Relaxed structures: I4/mmm Ca4P2O(110) on F-43m BeTe(110)

3 cells of Ca4P2O(110) on 6 of BeTe(110), with [1-1-1] along [1-10]; the film is strained by −0.5% and −4.8% in the plane and +1.7% along its normal. The learned potential PET-MAD placed the film on the substrate, for up to three pairs of terminations. DFT then relaxed up to 6 Å on each side of the interface, with the rest of the substrate held and the rest of the film rigid, and the same atoms of each slab alone.

The interface (60 Be, 72 Ca, 18 O, 36 P and 60 Te atoms), relaxed in r2SCAN+rVV10:
246
Lattice="7.983 0 0 0 16.9345 0 0 0 51.84" pbc="T T F"
Te 0.005 1.301 6.67
Te 3.997 1.301 6.67
Te 0.005 6.946 6.67
Te 3.997 6.946 6.67
Te 0.005 12.59 6.67
Te 3.997 12.59 6.67
Be 2.001 2.413 7.311
Be 5.992 2.413 7.311
Be 2.001 8.058 7.311
Be 5.992 8.058 7.311
Be 2.001 13.702 7.311
Be 5.992 13.702 7.311
Be 0.002 0.013 8.751
Be 3.994 0.013 8.751
Te 1.998 4.237 8.834
Te 5.99 4.237 8.834
Be 0.002 5.658 8.751
Be 3.994 5.658 8.751
Te 1.998 9.882 8.834
Te 5.99 9.882 8.834
Be 0.002 11.303 8.751
Be 3.994 11.303 8.751
Te 1.998 15.526 8.834
Te 5.99 15.526 8.834
Te 0.002 1.399 10.798
Te 3.993 1.399 10.798
Be 1.998 2.812 10.824
Be 5.989 2.812 10.824
Te 0.002 7.044 10.798
Te 3.993 7.044 10.798
Be 1.998 8.457 10.824
Be 5.989 8.457 10.824
Te 0.002 12.689 10.798
Te 3.993 12.689 10.798
Be 1.998 14.102 10.824
Be 5.989 14.102 10.824
Be 0 0 12.794
Be 3.991 0 12.794
Te 1.996 4.234 12.794
Te 5.987 4.234 12.794
Be 0 5.645 12.794
Be 3.991 5.645 12.794
Te 1.996 9.878 12.794
Te 5.987 9.878 12.794
Be 0 11.29 12.794
Be 3.991 11.29 12.794
Te 1.996 15.523 12.794
Te 5.987 15.523 12.794
Te 0 1.411 14.79
Te 3.991 1.411 14.79
Be 1.996 2.822 14.79
Be 5.987 2.822 14.79
Te 0 7.056 14.79
Te 3.991 7.056 14.79
Be 1.996 8.467 14.79
Be 5.987 8.467 14.79
Te 0 12.701 14.79
Te 3.991 12.701 14.79
Be 1.996 14.112 14.79
Be 5.987 14.112 14.79
Be 0 0 16.786
Be 3.991 0 16.786
Te 1.996 4.234 16.786
Te 5.987 4.234 16.786
Be 0 5.645 16.786
Be 3.991 5.645 16.786
Te 1.996 9.878 16.786
Te 5.987 9.878 16.786
Be 0 11.29 16.786
Be 3.991 11.29 16.786
Te 1.996 15.523 16.786
Te 5.987 15.523 16.786
Te 0 1.411 18.782
Te 3.991 1.411 18.782
Be 1.996 2.822 18.782
Be 5.987 2.822 18.782
Te 0 7.056 18.782
Te 3.991 7.056 18.782
Be 1.996 8.467 18.782
Be 5.987 8.467 18.782
Te 0 12.701 18.782
Te 3.991 12.701 18.782
Be 1.996 14.112 18.782
Be 5.987 14.112 18.782
Te 1.98 4.229 20.749
Be 3.993 5.592 20.708
Be 7.963 5.604 20.721
Te 5.985 9.9 20.736
Be 0.012 11.285 20.731
Be 3.975 0.032 20.841
Be 7.974 0.046 20.847
Te 5.98 4.205 20.763
Te 2.004 9.882 20.755
Be 3.998 11.319 20.758
Te 1.988 15.542 20.783
Te 5.986 15.536 20.801
Be 1.938 2.719 22.663
Be 5.936 2.719 22.713
Te 3.986 7.077 22.692
Te 7.942 7.069 22.719
Be 1.993 8.46 22.729
Be 5.978 8.492 22.693
Te 0.057 12.741 22.729
Te 4.032 12.767 22.751
Be 2.064 14.209 22.812
Be 6.044 14.182 22.837
Te 7.957 1.35 22.897
Te 3.941 1.365 22.879
Be 0.074 10.794 24.048
Be 3.889 5.266 24.184
Be 3.971 10.966 24.245
Be 7.793 5.323 24.314
Te 1.852 4.241 24.682
Te 6.003 9.835 24.749
Te 5.834 4.097 24.806
Te 2.02 9.723 24.811
Te 6.175 15.398 24.946
Te 2.062 15.23 24.997
Be 0.161 16.742 25.731
Be 4.125 15.771 26.108
Ca 2.766 1.612 26.173
Ca 5.408 7.114 26.509
Ca 7.848 12.89 26.465
P 0.262 1.053 27.414
O 3.497 3.095 27.739
Ca 5.83 2.465 27.829
Ca 1.476 4.449 27.899
O 6.138 8.737 27.865
O 0.628 14.404 27.911
P 3.052 6.955 28.029
Ca 0.475 8.057 28.04
P 3.995 16.604 27.958
P 6.85 5.323 28.121
Ca 3.935 9.89 28.069
P 1.358 10.99 28.116
P 5.537 12.574 28.119
Ca 2.919 13.463 28.05
Ca 6.484 15.407 28.162
Ca 1.433 16.005 29.248
Ca 4.265 4.693 29.295
Ca 6.825 10.364 29.297
Ca 2.867 1.871 29.477
Ca 5.556 7.519 29.603
Ca 0.127 13.142 29.624
O 2.091 0.411 31.006
P 5.277 2.408 31.02
P 1.722 3.995 31.033
Ca 7.139 5.062 31.079
O 4.82 6.004 31.076
Ca 2.55 7.016 31.053
P 7.965 8.092 31.131
P 4.346 9.672 31.126
Ca 1.735 10.653 31.093
O 7.421 11.671 31.107
Ca 5.125 12.603 31.097
P 2.594 13.779 31.091
P 7.005 15.394 31.129
Ca 4.382 16.3 31.129
Ca 7.831 1.371 31.244
Ca 2.808 1.798 32.671
Ca 4.139 4.621 32.671
Ca 5.469 7.443 32.671
Ca 6.8 10.266 32.671
Ca 0.147 13.088 32.671
Ca 1.478 15.911 32.671
P 0.352 1.208 34.283
Ca 5.76 2.232 34.282
O 3.474 3.208 34.282
Ca 1.186 4.186 34.281
P 6.596 5.213 34.28
P 3.013 6.852 34.283
Ca 0.438 7.877 34.282
O 6.136 8.853 34.282
Ca 3.847 9.831 34.281
P 1.274 10.857 34.28
P 5.674 12.497 34.283
Ca 3.099 13.522 34.282
O 0.813 14.498 34.282
Ca 6.508 15.476 34.281
P 3.935 16.502 34.28
Ca 2.809 1.798 35.894
Ca 4.138 4.621 35.894
Ca 5.47 7.443 35.894
Ca 6.799 10.266 35.894
Ca 0.148 13.088 35.894
Ca 1.477 15.911 35.894
O 2.144 0.386 37.505
Ca 7.838 1.364 37.505
P 5.266 2.39 37.504
P 1.683 4.03 37.506
Ca 7.09 5.054 37.505
O 4.805 6.031 37.505
Ca 2.516 7.008 37.505
P 7.927 8.035 37.504
P 4.344 9.675 37.506
Ca 1.768 10.699 37.505
O 7.466 11.676 37.505
Ca 5.177 12.653 37.505
P 2.605 13.68 37.504
P 7.005 15.32 37.506
Ca 4.429 16.344 37.505
Ca 2.808 1.798 39.117
Ca 4.139 4.621 39.117
Ca 5.469 7.443 39.117
Ca 6.8 10.266 39.117
Ca 0.147 13.088 39.117
Ca 1.478 15.911 39.117
P 0.365 1.233 40.679
Ca 5.736 2.195 40.691
O 3.466 3.199 40.717
Ca 1.192 4.179 40.691
P 6.61 5.261 40.698
P 3.026 6.878 40.679
Ca 0.414 7.84 40.691
O 6.128 8.843 40.717
Ca 3.853 9.823 40.691
P 1.288 10.906 40.698
P 5.687 12.522 40.679
Ca 3.075 13.485 40.691
O 0.805 14.488 40.717
Ca 6.514 15.468 40.691
P 3.949 16.551 40.698
Ca 4.179 4.703 42.19
Ca 6.84 10.348 42.19
Ca 1.518 15.992 42.19
Ca 2.848 1.894 42.51
Ca 5.509 7.539 42.51
Ca 0.187 13.184 42.51
Ca 7.936 1.442 43.717
P 5.383 2.451 43.741
P 1.625 4.133 43.746
Ca 7.055 5.153 43.747
Ca 2.614 7.087 43.717
P 0.061 8.096 43.741
P 4.286 9.778 43.746
Ca 1.733 10.798 43.747
Ca 5.275 12.732 43.717
P 2.722 13.74 43.741
P 6.947 15.422 43.746
Ca 4.394 16.443 43.747
O 2.065 0.266 44.027
O 4.726 5.911 44.027
O 7.387 11.556 44.027
Ca 3.934 4.218 45.241
Ca 6.595 9.863 45.241
Ca 1.273 15.508 45.241

The strained slab of I4/mmm Ca4P2O(110) alone (72 Ca, 18 O and 36 P atoms), relaxed in r2SCAN+rVV10:
126
Lattice="7.983 0 0 0 16.9345 0 0 0 32" pbc="T T F"
Ca 2.599 1.405 6.657
Ca 5.26 7.049 6.657
Ca 7.921 12.694 6.657
O 3.383 3.092 7.864
O 6.044 8.736 7.863
O 0.722 14.381 7.863
P 0.292 1.315 8.131
P 6.696 5.285 8.142
P 2.952 6.96 8.131
P 1.375 10.931 8.142
P 5.614 12.604 8.131
P 4.036 16.575 8.142
Ca 5.718 2.33 8.161
Ca 1.262 4.259 8.192
Ca 0.395 7.973 8.161
Ca 3.923 9.903 8.192
Ca 3.057 13.616 8.162
Ca 6.584 15.55 8.191
Ca 4.161 4.715 9.381
Ca 6.823 10.36 9.38
Ca 1.502 16.005 9.378
Ca 2.838 1.884 9.695
Ca 5.499 7.529 9.694
Ca 0.175 13.175 9.694
O 2.123 0.384 11.167
Ca 7.828 1.365 11.197
P 5.261 2.455 11.184
P 1.692 4.061 11.202
Ca 7.058 5.027 11.201
O 4.783 6.029 11.168
Ca 2.506 7.011 11.199
P 7.921 8.1 11.184
P 4.353 9.705 11.202
Ca 1.736 10.673 11.201
O 7.444 11.674 11.167
Ca 5.167 12.655 11.2
P 2.599 13.744 11.184
P 7.014 15.35 11.202
Ca 4.397 16.317 11.201
Ca 2.796 1.808 12.777
Ca 4.128 4.63 12.777
Ca 5.457 7.452 12.777
Ca 6.789 10.275 12.777
Ca 0.135 13.097 12.777
Ca 1.467 15.92 12.777
P 0.34 1.217 14.389
Ca 5.748 2.241 14.388
O 3.463 3.217 14.388
Ca 1.174 4.195 14.388
P 6.584 5.222 14.386
P 3.001 6.862 14.389
Ca 0.426 7.886 14.388
O 6.124 8.862 14.388
Ca 3.835 9.84 14.388
P 1.262 10.866 14.386
P 5.662 12.507 14.389
Ca 3.087 13.531 14.388
O 0.802 14.507 14.388
Ca 6.496 15.485 14.388
P 3.923 16.511 14.386
Ca 2.797 1.808 16
Ca 4.126 4.63 16
Ca 5.458 7.452 16
Ca 6.787 10.275 16
Ca 0.136 13.097 16
Ca 1.465 15.92 16
O 2.132 0.395 17.611
Ca 7.826 1.373 17.611
P 5.254 2.399 17.61
P 1.671 4.039 17.613
Ca 7.079 5.064 17.612
O 4.793 6.04 17.611
Ca 2.504 7.018 17.611
P 7.915 8.044 17.61
P 4.332 9.684 17.613
Ca 1.757 10.708 17.612
O 7.454 11.685 17.611
Ca 5.165 12.662 17.611
P 2.593 13.689 17.61
P 6.993 15.329 17.613
Ca 4.418 16.353 17.612
Ca 2.796 1.808 19.224
Ca 4.128 4.63 19.224
Ca 5.457 7.452 19.224
Ca 6.789 10.275 19.224
Ca 0.135 13.097 19.224
Ca 1.467 15.92 19.224
P 0.353 1.242 20.786
Ca 5.724 2.204 20.797
O 3.455 3.208 20.823
Ca 1.18 4.188 20.798
P 6.598 5.271 20.805
P 3.014 6.887 20.786
Ca 0.402 7.849 20.797
O 6.116 8.852 20.823
Ca 3.841 9.833 20.798
P 1.276 10.915 20.805
P 5.676 12.532 20.786
Ca 3.063 13.494 20.797
O 0.794 14.497 20.823
Ca 6.502 15.477 20.798
P 3.937 16.56 20.805
Ca 4.167 4.712 22.296
Ca 6.828 10.357 22.296
Ca 1.506 16.002 22.296
Ca 2.837 1.903 22.616
Ca 5.498 7.548 22.616
Ca 0.176 13.193 22.616
Ca 7.924 1.451 23.823
P 5.371 2.46 23.847
Ca 2.602 7.096 23.823
P 0.049 8.105 23.847
Ca 5.263 12.741 23.823
P 2.71 13.75 23.847
P 1.613 4.142 23.852
Ca 7.043 5.163 23.853
P 4.274 9.787 23.852
Ca 1.721 10.807 23.853
P 6.935 15.432 23.852
Ca 4.382 16.452 23.853
O 2.053 0.276 24.133
O 4.714 5.92 24.133
O 7.375 11.565 24.133
Ca 3.922 4.227 25.347
Ca 6.583 9.872 25.347
Ca 1.261 15.517 25.347
